Relaxed structures: ScInS2

Films of ScInS2 with (11-20) faces were cut to different thicknesses. Each has the bulk's composition, and bare surfaces. Indices refer to the conventional cell of the ordered crystal (P63/mmc). The in-plane lattice was held at the bulk's, and all atoms relaxed.

The (11-20) surface of ScInS2 (P63/mmc), 3.7 Å film, relaxed in HSE06:
16
Lattice="14.941 0 0 0 6.4743 0 0 0 14.8364" pbc="T T F"
In 11.206 0.423 6.212
In 3.735 6.051 6.212
S 1.49 1.508 6.38
S 5.98 1.508 6.38
S 8.961 4.966 6.38
S 13.451 4.966 6.38
Sc 0 3.237 7.247
Sc 7.47 3.237 7.247
Sc 0 0 7.589
Sc 7.47 0 7.589
S 8.961 1.729 8.456
S 13.451 1.729 8.456
S 1.49 4.746 8.456
S 5.98 4.746 8.456
In 3.735 2.814 8.625
In 11.206 3.66 8.625

The (11-20) surface of ScInS2 (P63/mmc), 3.7 Å film, relaxed in PBEsol:
16
Lattice="14.6816 0 0 0 6.3613 0 0 0 14.8364" pbc="T T F"
In 11.011 0.64 6.374
S 1.517 1.412 6.429
S 5.824 1.412 6.429
S 8.858 4.95 6.429
S 13.165 4.95 6.429
In 3.67 5.721 6.374
Sc 0 3.181 7.145
Sc 7.341 3.181 7.145
Sc 0 0 7.691
Sc 7.341 0 7.691
S 8.858 1.769 8.407
S 13.165 1.769 8.407
S 1.517 4.592 8.407
S 5.824 4.592 8.407
In 3.67 2.54 8.462
In 11.011 3.821 8.462

The (11-20) surface of ScInS2 (P63/mmc), 3.7 Å film, relaxed in r2SCAN:
16
Lattice="14.8886 0 0 0 6.4747 0 0 0 14.8364" pbc="T T F"
In 11.166 0.458 6.22
In 3.722 6.016 6.22
S 1.506 1.489 6.395
S 5.938 1.489 6.395
S 8.95 4.985 6.395
S 13.383 4.985 6.395
Sc 0 3.237 7.219
Sc 7.444 3.237 7.219
Sc 0 0 7.617
Sc 7.444 0 7.617
S 8.95 1.748 8.441
S 13.383 1.748 8.441
S 1.506 4.727 8.441
S 5.938 4.727 8.441
In 3.722 2.779 8.616
In 11.166 3.696 8.616

The (11-20) surface of ScInS2 (P63/mmc), 5.5 Å film, relaxed in HSE06:
24
Lattice="14.941 0 0 0 6.4743 0 0 0 16.6727" pbc="T T F"
In 11.206 0.223 5.77
In 3.735 6.251 5.77
S 1.368 1.247 6.403
S 6.103 1.247 6.403
S 8.838 5.227 6.403
S 13.573 5.227 6.403
Sc 0 3.237 6.73
Sc 7.47 3.237 6.73
Sc 0 0 8.336
Sc 7.47 0 8.336
S 8.97 2.094 8.336
S 13.441 2.094 8.336
In 3.735 2.294 8.336
In 11.206 4.18 8.336
S 1.5 4.381 8.336
S 5.971 4.381 8.336
Sc 0 3.237 9.943
Sc 7.47 3.237 9.943
S 1.368 1.247 10.27
S 6.103 1.247 10.27
S 8.838 5.227 10.27
S 13.573 5.227 10.27
In 11.206 0.223 10.903
In 3.735 6.251 10.903

The (11-20) surface of ScInS2 (P63/mmc), 5.5 Å film, relaxed in PBEsol:
24
Lattice="14.6816 0 0 0 6.3613 0 0 0 16.6727" pbc="T T F"
In 11.011 0.405 6.131
In 3.67 5.956 6.131
S 1.369 1.201 6.438
S 5.972 1.201 6.438
S 8.709 5.16 6.438
S 13.313 5.16 6.438
Sc 0 3.181 6.731
Sc 7.341 3.181 6.731
Sc 0 0 8.336
Sc 7.341 0 8.336
S 8.866 2.077 8.336
S 13.157 2.077 8.336
In 3.67 2.213 8.336
In 11.011 4.148 8.336
S 1.525 4.284 8.336
S 5.816 4.284 8.336
Sc 0 3.181 9.941
Sc 7.341 3.181 9.941
S 1.369 1.201 10.235
S 5.972 1.201 10.235
S 8.709 5.16 10.235
S 13.313 5.16 10.235
In 11.011 0.405 10.542
In 3.67 5.956 10.542

The (11-20) surface of ScInS2 (P63/mmc), 5.5 Å film, relaxed in r2SCAN:
24
Lattice="14.8886 0 0 0 6.4747 0 0 0 16.6727" pbc="T T F"
In 11.166 0.287 5.884
In 3.722 6.188 5.884
S 1.383 1.242 6.412
S 6.061 1.242 6.412
S 8.827 5.232 6.412
S 13.506 5.232 6.412
Sc 0 3.237 6.721
Sc 7.444 3.237 6.721
Sc 0 0 8.336
Sc 7.444 0 8.336
S 8.951 2.099 8.336
S 13.382 2.099 8.336
In 3.722 2.298 8.336
In 11.166 4.177 8.336
S 1.507 4.375 8.336
S 5.938 4.375 8.336
Sc 0 3.237 9.952
Sc 7.444 3.237 9.952
S 1.383 1.242 10.261
S 6.061 1.242 10.261
S 8.827 5.232 10.261
S 13.506 5.232 10.261
In 11.166 0.287 10.788
In 3.722 6.188 10.788

The (11-20) surface of ScInS2 (P63/mmc), 7.3 Å film, relaxed in HSE06:
32
Lattice="14.941 0 0 0 6.4743 0 0 0 18.5091" pbc="T T F"
In 11.206 0.405 5.985
In 3.735 6.07 5.985
S 1.405 1.266 6.376
S 6.065 1.266 6.376
S 8.876 5.208 6.376
S 13.536 5.208 6.376
Sc 0 3.237 6.834
Sc 7.47 3.237 6.834
Sc 0 0 8.121
Sc 7.47 0 8.121
In 3.735 2.366 8.201
In 11.206 4.108 8.201
S 8.927 2.096 8.376
S 13.484 2.096 8.376
S 1.457 4.379 8.376
S 6.014 4.379 8.376
S 1.457 1.141 10.133
S 6.014 1.141 10.133
S 8.927 5.333 10.133
S 13.484 5.333 10.133
In 11.206 0.871 10.308
In 3.735 5.603 10.308
Sc 0 3.237 10.388
Sc 7.47 3.237 10.388
Sc 0 0 11.675
Sc 7.47 0 11.675
S 8.876 1.971 12.133
S 13.536 1.971 12.133
S 1.405 4.503 12.133
S 6.065 4.503 12.133
In 3.735 2.832 12.524
In 11.206 3.642 12.524

The (11-20) surface of ScInS2 (P63/mmc), 7.3 Å film, relaxed in PBEsol:
32
Lattice="14.6816 0 0 0 6.3613 0 0 0 18.5091" pbc="T T F"
In 11.011 0.6 6.383
In 3.67 5.761 6.383
S 1.44 1.222 6.462
S 5.901 1.222 6.462
S 8.781 5.139 6.462
S 13.242 5.139 6.462
Sc 0 3.181 6.835
Sc 7.341 3.181 6.835
Sc 0 0 8.161
Sc 7.341 0 8.161
In 3.67 2.284 8.223
In 11.011 4.077 8.223
S 8.806 2.074 8.38
S 13.217 2.074 8.38
S 1.465 4.287 8.38
S 5.876 4.287 8.38
S 1.465 1.107 10.129
S 5.876 1.107 10.129
S 8.806 5.255 10.129
S 13.217 5.255 10.129
In 11.011 0.896 10.286
Sc 0 3.181 10.348
Sc 7.341 3.181 10.348
In 3.67 5.465 10.286
Sc 0 0 11.674
Sc 7.341 0 11.674
S 8.781 1.958 12.047
S 13.242 1.958 12.047
S 1.44 4.403 12.047
S 5.901 4.403 12.047
In 3.67 2.58 12.126
In 11.011 3.781 12.126

The (11-20) surface of ScInS2 (P63/mmc), 7.3 Å film, relaxed in r2SCAN:
32
Lattice="14.8886 0 0 0 6.4747 0 0 0 18.5091" pbc="T T F"
In 11.166 0.451 6.055
In 3.722 6.023 6.055
S 1.435 1.259 6.4
S 6.01 1.259 6.4
S 8.879 5.216 6.4
S 13.454 5.216 6.4
Sc 0 3.237 6.816
Sc 7.444 3.237 6.816
Sc 0 0 8.129
Sc 7.444 0 8.129
In 3.722 2.363 8.217
In 11.166 4.112 8.217
S 8.904 2.1 8.364
S 13.429 2.1 8.364
S 1.46 4.375 8.364
S 5.985 4.375 8.364
S 1.46 1.137 10.145
S 5.985 1.137 10.145
S 8.904 5.337 10.145
S 13.429 5.337 10.145
In 11.166 0.874 10.292
In 3.722 5.6 10.292
Sc 0 3.237 10.38
Sc 7.444 3.237 10.38
Sc 0 0 11.693
Sc 7.444 0 11.693
S 8.879 1.978 12.109
S 13.454 1.978 12.109
S 1.435 4.496 12.109
S 6.01 4.496 12.109
In 3.722 2.786 12.454
In 11.166 3.689 12.454

The (11-20) surface of ScInS2 (P63/mmc), 9.2 Å film, relaxed in HSE06:
40
Lattice="14.941 0 0 0 6.4743 0 0 0 20.3455" pbc="T T F"
In 11.206 0.29 5.741
In 3.735 6.184 5.741
S 1.42 1.266 6.378
S 6.051 1.266 6.378
S 8.89 5.208 6.378
S 13.521 5.208 6.378
Sc 0 3.237 6.759
Sc 7.47 3.237 6.759
Sc 0 0 8.217
Sc 7.47 0 8.217
S 8.951 2.117 8.321
S 13.461 2.117 8.321
In 3.735 2.255 8.289
In 11.206 4.22 8.289
S 1.48 4.358 8.321
S 5.99 4.358 8.321
In 11.206 0.839 10.173
S 1.358 1.071 10.173
S 6.113 1.071 10.173
Sc 0 3.237 10.173
Sc 7.47 3.237 10.173
S 8.828 5.403 10.173
S 13.583 5.403 10.173
In 3.735 5.636 10.173
S 8.951 2.117 12.024
S 13.461 2.117 12.024
S 1.48 4.358 12.024
S 5.99 4.358 12.024
Sc 0 0 12.128
Sc 7.47 0 12.128
In 3.735 2.255 12.057
In 11.206 4.22 12.057
Sc 0 3.237 13.586
Sc 7.47 3.237 13.586
S 1.42 1.266 13.967
S 6.051 1.266 13.967
S 8.89 5.208 13.967
S 13.521 5.208 13.967
In 11.206 0.29 14.604
In 3.735 6.184 14.604

The (11-20) surface of ScInS2 (P63/mmc), 9.2 Å film, relaxed in PBEsol:
40
Lattice="14.6816 0 0 0 6.3613 0 0 0 20.3455" pbc="T T F"
In 11.011 0.494 6.19
In 3.67 5.867 6.19
S 1.416 1.22 6.448
S 5.925 1.22 6.448
S 8.757 5.141 6.448
S 13.265 5.141 6.448
Sc 0 3.181 6.791
Sc 7.341 3.181 6.791
Sc 0 0 8.248
Sc 7.341 0 8.248
In 3.67 2.185 8.316
In 11.011 4.176 8.316
S 8.841 2.091 8.357
S 13.182 2.091 8.357
S 1.5 4.27 8.357
S 5.841 4.27 8.357
In 11.011 0.837 10.173
S 1.38 1.051 10.173
S 5.961 1.051 10.173
Sc 0 3.181 10.173
Sc 7.341 3.181 10.173
S 8.721 5.31 10.173
S 13.301 5.31 10.173
In 3.67 5.524 10.173
S 8.841 2.091 11.989
S 13.182 2.091 11.989
In 3.67 2.185 12.029
In 11.011 4.176 12.029
S 1.5 4.27 11.989
S 5.841 4.27 11.989
Sc 0 0 12.098
Sc 7.341 0 12.098
Sc 0 3.181 13.554
Sc 7.341 3.181 13.554
S 1.416 1.22 13.898
S 5.925 1.22 13.898
S 8.757 5.141 13.898
S 13.265 5.141 13.898
In 11.011 0.494 14.155
In 3.67 5.867 14.155

The (11-20) surface of ScInS2 (P63/mmc), 9.2 Å film, relaxed in r2SCAN:
40
Lattice="14.8886 0 0 0 6.4747 0 0 0 20.3455" pbc="T T F"
In 11.166 0.362 5.871
In 3.722 6.113 5.871
S 1.435 1.26 6.39
S 6.01 1.26 6.39
S 8.879 5.215 6.39
S 13.454 5.215 6.39
Sc 0 3.237 6.75
Sc 7.444 3.237 6.75
Sc 0 0 8.216
Sc 7.444 0 8.216
S 8.932 2.12 8.32
S 13.401 2.12 8.32
In 3.722 2.262 8.283
In 11.166 4.212 8.283
S 1.488 4.355 8.32
S 5.956 4.355 8.32
In 11.166 0.819 10.173
S 1.366 1.072 10.173
S 6.078 1.072 10.173
Sc 0 3.237 10.173
Sc 7.444 3.237 10.173
S 8.811 5.403 10.173
S 13.522 5.403 10.173
In 3.722 5.656 10.173
S 8.932 2.12 12.026
S 13.401 2.12 12.026
S 1.488 4.355 12.026
S 5.956 4.355 12.026
Sc 0 0 12.129
Sc 7.444 0 12.129
In 3.722 2.262 12.063
In 11.166 4.212 12.063
Sc 0 3.237 13.596
Sc 7.444 3.237 13.596
S 1.435 1.26 13.956
S 6.01 1.26 13.956
S 8.879 5.215 13.956
S 13.454 5.215 13.956
In 11.166 0.362 14.475
In 3.722 6.113 14.475
